Relaxed surfaces of SnO3Cu6 (R-3)

Miller indices refer to the conventional cell with roughly a = 5.2 Å, c = 30.2 Å. A slab's termination, or an adsorbate's site, needn't be the most stable one. Unless it was free, the lattice is the bulk crystal's, which may come from another functional.

A (10-11) slab (36 Cu, 18 O and 6 Sn atoms), relaxed in r2SCAN with the first 20 atoms held:
60
Lattice="5.224 0 0 -2.612 10.0124 0 0 0 26.7294" pbc="T T F"
O 0.923 1.405 11.613
Sn 2.612 0.23 11.693
Cu 1.297 3.318 11.943
Cu 3.887 3.328 12.013
O 1.683 9.091 11.964
Cu 0 5.347 12.439
Cu 2.612 5.347 12.439
O 3.541 1.603 12.914
Cu -1.297 7.376 12.934
Cu 1.337 7.366 12.864
Sn 0 0.451 13.184
O -0.923 9.289 13.265
Cu 0.041 3.666 14.233
Cu 2.612 3.1 14.306
O 0.76 1.844 14.494
Cu -1.306 5.688 14.675
Cu 1.306 5.688 14.675
O 1.852 9.532 14.855
Cu 0 8.275 15.043
Cu 2.571 7.709 15.117
Sn 2.597 9.551 6.719
O 3.519 0.953 7.129
O -0.935 8.342 7.473
Cu 3.922 2.693 7.683
Cu 1.336 2.703 7.834
O 0.888 0.883 8.209
Cu 2.626 4.727 8.191
Cu 0.011 4.64 8.332
Cu -1.24 6.751 8.405
Cu 1.33 6.771 8.533
O 1.699 8.65 8.528
Sn -0.008 9.806 8.531
Cu -0.012 2.056 9.826
Cu 2.698 3.018 9.889
O 3.336 1.137 10.01
Cu 1.355 5.131 10.318
Cu 3.877 5.14 10.306
O -0.747 8.903 10.331
Cu 2.623 7.922 10.393
Cu -0.021 7.117 10.659
Sn 0.049 0.912 16.219
O 3.564 2.006 16.274
Cu 3.843 3.921 16.339
Cu 1.243 3.939 16.473
O -0.877 9.841 16.585
Cu -0.029 6.031 16.72
Cu 2.567 5.955 16.829
Cu -1.293 8.036 17.227
Cu 1.329 8.008 17.361
O 0.975 2.249 17.533
O 1.685 9.904 17.796
Sn 2.679 1.171 18.048
Cu -0.182 3.84 18.564
Cu 2.515 4.204 18.686
Cu -1.339 6.168 18.832
Cu 1.115 6.081 18.851
O 3.515 2.686 19.093
Cu -2.215 9.607 19.071
Cu -0.101 8.16 19.373
O -0.51 9.989 19.633

A (2-1-13) slab (60 Cu, 30 O and 10 Sn atoms), relaxed in r2SCAN with the first 36 atoms held:
100
Lattice="9.0482 0 0 -1.508 10.237 0 0 0 26.9077" pbc="T T F"
O 4.527 1.331 11.363
Cu 2.233 3.243 11.391
Cu 6.828 3.249 11.412
O 1.602 1.374 11.526
O 7.443 1.373 11.521
Cu 7.54 7.872 11.553
Cu 3.029 7.309 11.659
Cu 1.508 5.452 12.191
Cu 6.032 5.452 12.191
Cu -0.013 3.595 12.723
Cu 4.524 3.032 12.83
O 1.414 9.529 12.856
O 4.622 9.531 12.861
Cu 0.783 7.661 12.991
Cu 5.237 7.655 12.97
O 7.537 9.572 13.019
Sn 1.508 0.664 13.455
Sn 7.54 0.669 13.453
Cu -0.754 5.785 13.454
Cu 3.77 5.785 13.454
O 0.003 1.998 13.888
Cu 2.304 3.915 13.938
Cu 6.757 3.909 13.916
O 2.918 2.039 14.046
O 6.126 2.041 14.052
Cu 3.016 8.538 14.078
Cu 7.553 7.975 14.184
Cu 1.508 6.118 14.717
Cu 6.032 6.118 14.717
Cu 4.512 4.261 15.249
Cu 0 3.698 15.355
O 0.098 10.197 15.387
O 5.938 10.196 15.381
O 4.521 0.002 15.545
Cu 0.712 8.321 15.496
Cu 5.307 8.327 15.517
Cu 1.451 4.186 7.487
O 4.561 8.121 7.524
O 1.472 8.101 7.586
O 0.003 0.343 7.708
O 7.525 8.002 7.88
Cu 0.058 2.224 8
Cu 0.824 6.383 8.079
Cu 5.189 6.416 8.097
Sn 0.039 9.297 8.182
Sn 5.976 9.309 8.171
Cu 4.516 1.008 8.444
Cu 8.382 4.395 8.71
Cu 3.648 4.716 8.712
O 2.72 0.682 8.835
O 6.311 0.693 8.817
Cu 3.031 7.436 8.822
Cu 6.808 2.606 8.93
Cu 2.365 2.628 8.974
Cu 7.557 6.586 9.166
Cu 6.015 4.793 9.688
Cu 1.494 4.856 9.808
Cu 4.543 2.946 10.206
O 0.054 8.915 10.208
O 5.955 8.903 10.189
Cu 0.002 2.668 10.403
O 3.01 8.965 10.431
Cu 5.277 7.009 10.488
Cu 0.707 7.053 10.499
Sn 2.971 0.001 10.896
Sn 4.569 10.233 10.894
Cu 3.825 5.076 11.114
Cu 8.249 5.224 11.052
Cu 3.74 6.467 15.816
Cu -0.693 6.328 15.85
Sn 2.992 1.33 16.041
Sn 6.075 1.334 16.045
O 4.537 2.618 16.439
Cu 2.212 4.546 16.423
Cu 6.839 4.547 16.434
Cu 7.526 8.931 16.488
Cu 2.965 8.593 16.558
O 7.474 2.674 16.733
O 1.619 2.66 16.762
Cu 1.533 6.739 17.237
Cu 6.065 6.794 17.166
Cu 4.542 4.909 17.607
Cu -0.016 4.981 17.782
Cu 0.861 8.935 18.005
Cu 5.321 8.952 17.962
O 2.861 0.676 18.11
O 6.281 0.695 18.103
Cu -0.84 7.197 18.126
Cu 3.73 7.143 18.257
Cu 3.085 9.85 18.549
Sn 7.536 2.219 18.744
Sn 1.591 2.184 18.766
Cu 2.47 5.092 18.83
Cu 6.698 5.176 18.828
Cu 7.604 9.378 18.816
O 0.052 3.507 18.98
O 0.023 0.962 19.322
Cu 4.563 3.435 19.627
O 2.76 3.399 19.804
O 6.367 3.466 19.752

A (01-12) slab (36 Cu, 18 O and 6 Sn atoms), relaxed in r2SCAN with the first 23 atoms held:
60
Lattice="5.224 0 0 0 10.3475 0 0 0 26.9233" pbc="T T F"
O 1.852 6.584 11.128
Cu 0 2.536 11.468
Cu 2.612 2.536 11.468
O 3.372 8.836 11.807
Cu 0 10.05 12.181
Cu 2.653 0.245 12.359
Cu 3.949 4.173 12.724
O 4.295 6.118 12.658
Cu 1.315 4.152 12.792
Sn 2.612 7.273 12.911
O 0.923 8.367 13.346
Cu 1.306 1.877 13.632
Cu 3.918 1.877 13.632
O 1.689 5.734 13.917
Sn 0 6.828 14.352
Cu 1.297 9.949 14.471
Cu 3.887 9.929 14.539
O 3.541 7.984 14.605
Cu 5.183 3.509 14.904
Cu 2.612 4.051 15.082
O 4.464 5.265 15.456
Cu 0 1.218 15.795
Cu 2.612 1.218 15.795
O 0.272 0.079 7.261
Cu 2.741 3.541 7.535
Cu 0.109 3.597 7.463
Cu 4.111 1.445 7.677
Cu 1.514 1.463 7.697
O 1.518 7.517 8.247
Cu 1.419 5.541 8.338
Sn 5.207 8.836 8.428
Cu 4.062 5.418 8.52
O 3.462 9.76 9.009
O 4.169 7.208 9.142
Cu 4.017 3.218 9.5
Cu 1.328 3.251 9.472
Sn 2.557 8.161 9.944
Cu 1.259 0.911 10.242
Cu 3.875 0.9 10.189
O 0.886 9.348 10.2
Cu 2.68 4.892 10.616
Cu 0.113 5.152 10.773
O 0.644 7.456 16.19
Cu 2.575 9.141 16.525
Cu 0.03 9.254 16.637
Cu 1.369 2.874 16.924
Cu 3.93 2.873 17.025
O 1.631 4.797 17.064
Sn 5.151 5.936 17.362
Cu 1.384 0.508 17.915
Cu 4.052 0.602 17.898
O 3.56 6.855 18.236
O 4.255 4.329 18.358
Cu 1.255 8.489 18.645
Cu 3.788 8.714 18.565
Sn 2.465 5.238 18.883
Cu 0.19 2.603 19.025
Cu 2.72 2.161 19.09
O 0.972 6.594 19.061
O 1.763 3.613 19.839

A (11-20) slab (48 Cu, 24 O and 8 Sn atoms), relaxed in r2SCAN with the first 28 atoms held:
80
Lattice="9.0482 0 0 3.0161 9.8982 0 0 0 24.7186" pbc="T T F"
Sn 3.016 0.003 11.049
Cu 9.048 2.446 11.049
Cu 1.508 4.949 11.049
Cu 6.032 4.949 11.049
Cu 7.553 6.881 11.008
Cu 3.016 7.452 11.049
Sn 9.048 9.895 11.049
Cu 4.512 3.018 11.089
O 4.527 1.176 11.808
O 1.602 1.176 11.977
O 7.443 1.176 11.972
Cu 2.233 3.018 12.323
Cu 6.828 3.018 12.345
Cu 3.77 4.949 12.355
Cu 8.294 4.949 12.355
Cu 5.307 6.881 12.386
Cu 9.761 6.881 12.364
O 5.938 8.722 12.732
O 9.146 8.722 12.737
O 3.013 8.722 12.901
Cu 3.029 6.881 13.62
Sn 7.54 0.003 13.661
Cu 4.524 2.446 13.661
Cu 9.036 3.018 13.701
Cu 1.508 4.949 13.661
Cu 6.032 4.949 13.661
Cu 7.54 7.452 13.661
Sn 4.524 9.895 13.661
O 5.62 8.903 6.834
Cu 7.387 8.76 7.156
O 9.082 8.264 7.443
Cu 5.64 7.032 7.522
O 2.958 8.384 7.684
O 8.916 1.057 8.018
Cu 8.079 6.613 8.237
Sn 10.412 9.514 8.222
Sn 4.466 9.687 8.23
Cu 3.104 6.637 8.422
Cu 10.436 4.897 8.633
Cu 8.99 2.856 8.659
Cu 6.144 5.018 8.662
Cu 4.489 2.262 8.863
O 6.174 1.034 9.176
O 2.784 1.101 9.193
Cu 6.721 2.916 9.726
Cu 3.797 4.8 9.702
Cu 2.212 2.941 9.765
Cu 8.33 4.789 9.884
Cu 5.133 6.864 9.875
Cu 9.879 6.879 9.858
O 10.492 8.747 10.121
O 4.591 8.786 10.068
O 7.531 8.737 10.357
O 9.055 1.158 14.361
O 2.938 1.147 14.636
O 6.131 1.168 14.643
Cu 3.885 4.883 14.753
Cu 8.265 5.2 14.754
Cu 2.312 3.029 14.897
Cu 6.844 3.042 14.871
Cu 9.792 7.038 14.938
Cu 5.248 6.924 15.06
O 4.707 8.837 15.526
O 10.397 8.858 15.529
Cu 7.551 7.076 16.041
Cu 2.98 7.544 15.979
Cu 6.275 5.011 16.149
Cu 1.829 5.227 16.062
Cu 9.118 3.512 16.174
Cu 4.591 3.277 16.416
Sn 2.982 0.266 16.483
Sn 6.097 0.273 16.494
O 7.558 8.838 16.742
O 4.546 1.484 17.018
Cu 4.014 5.55 16.993
Cu 7.033 3.033 17.28
Cu 2.203 3.183 17.312
Cu 9.09 1.34 17.573
O 1.845 1.293 17.743
O 7.293 1.178 17.794

A (01-12) slab (72 Cu, 36 O and 12 Sn atoms), relaxed in r2SCAN with the first 44 atoms held:
120
Lattice="5.224 0 0 0 20.695 0 0 0 27.263" pbc="T T F"
Cu 0 2.536 11.468
Cu 2.612 2.536 11.468
Cu 0 12.884 11.468
Cu 2.612 12.884 11.468
O 3.372 8.836 11.807
O 3.372 19.184 11.807
Cu 0 10.05 12.181
Cu 0 20.398 12.181
Cu 2.653 0.245 12.359
Cu 2.653 10.593 12.359
Cu 3.949 4.173 12.724
O 4.295 6.118 12.658
Cu 3.949 14.52 12.724
O 4.295 16.465 12.658
Cu 1.315 4.152 12.792
Cu 1.315 14.5 12.792
Sn 2.612 7.273 12.911
Sn 2.612 17.621 12.911
O 0.923 8.367 13.346
O 0.923 18.715 13.346
Cu 1.306 1.877 13.632
Cu 3.918 1.877 13.632
Cu 1.306 12.224 13.632
Cu 3.918 12.224 13.632
O 1.689 5.734 13.917
O 1.689 16.082 13.917
Sn 0 6.828 14.352
Sn 0 17.176 14.352
Cu 1.297 9.949 14.471
Cu 3.887 9.929 14.539
Cu 1.297 20.297 14.471
Cu 3.887 20.276 14.539
O 3.541 7.984 14.605
O 3.541 18.331 14.605
Cu 5.183 3.509 14.904
Cu 5.183 13.856 14.904
Cu 2.612 4.051 15.082
Cu 2.612 14.399 15.082
O 4.464 5.265 15.456
O 4.464 15.613 15.456
Cu 0 1.218 15.795
Cu 2.612 1.218 15.795
Cu 0 11.565 15.795
Cu 2.612 11.565 15.795
O 0.842 0.134 7.441
O 0.809 10.443 7.404
Cu 0.102 14.166 7.405
Cu 2.728 13.968 7.492
Cu 4.995 11.908 8.023
Cu 2.391 11.503 8.127
Cu 2.418 1.162 8.239
Cu 5.111 1.597 8.174
O 1.634 7.498 8.214
O 1.639 17.866 8.218
Sn 0.13 8.839 8.389
Cu 1.453 15.925 8.371
Sn 0.136 19.214 8.41
Cu 1.378 5.597 8.613
Cu 4.041 15.81 8.561
Cu 4.066 5.376 8.701
O 3.568 9.771 8.912
O 3.566 20.108 8.905
O 4.264 7.236 9.047
O 4.299 17.592 9.141
Cu 3.778 3.15 9.367
Cu 1.221 3.251 9.355
Cu 1.296 13.537 9.399
Cu 3.955 13.55 9.451
Sn 2.674 8.167 9.91
Sn 2.669 18.514 9.92
Cu 3.901 0.881 10.236
O 0.97 9.311 10.199
Cu 3.887 11.242 10.204
O 0.972 19.654 10.226
Cu 1.242 0.888 10.338
Cu 1.237 11.227 10.314
Cu 2.591 4.849 10.629
Cu 2.633 15.219 10.606
Cu 0.079 15.423 10.74
Cu 0.047 4.984 10.752
O 1.954 6.644 11.077
O 1.929 16.968 11.068
O 0.658 7.458 16.186
O 0.683 17.828 16.195
Cu 2.565 9.117 16.511
Cu 2.533 19.373 16.523
Cu 0.021 9.252 16.634
Cu 5.203 19.578 16.657
Cu 1.375 2.875 16.949
Cu 1.37 13.214 16.925
Cu 3.935 13.22 17.027
O 1.64 15.142 17.037
Cu 3.949 2.859 17.059
O 1.642 4.791 17.064
Sn 5.167 16.282 17.343
Sn 5.162 5.935 17.353
Cu 3.881 0.551 17.812
Cu 1.316 0.564 17.864
Cu 1.391 10.851 17.908
Cu 4.058 10.951 17.896
O 3.537 17.204 18.122
O 3.572 6.866 18.216
O 4.268 4.33 18.351
O 4.27 14.688 18.358
Cu 1.234 8.505 18.65
Cu 3.77 8.725 18.562
Cu 3.795 18.986 18.702
Sn 2.482 5.262 18.874
Sn 2.476 15.582 18.853
Cu 1.159 18.872 18.892
O 0.978 6.604 19.049
Cu 0.194 12.94 19.024
O 0.973 16.93 19.045
Cu 0.221 2.599 19.136
Cu 2.725 12.505 19.089
Cu 2.841 2.193 19.24
Cu 5.108 0.133 19.771
O 1.77 13.968 19.822
O 1.803 3.658 19.859
Cu 2.51 20.63 19.858
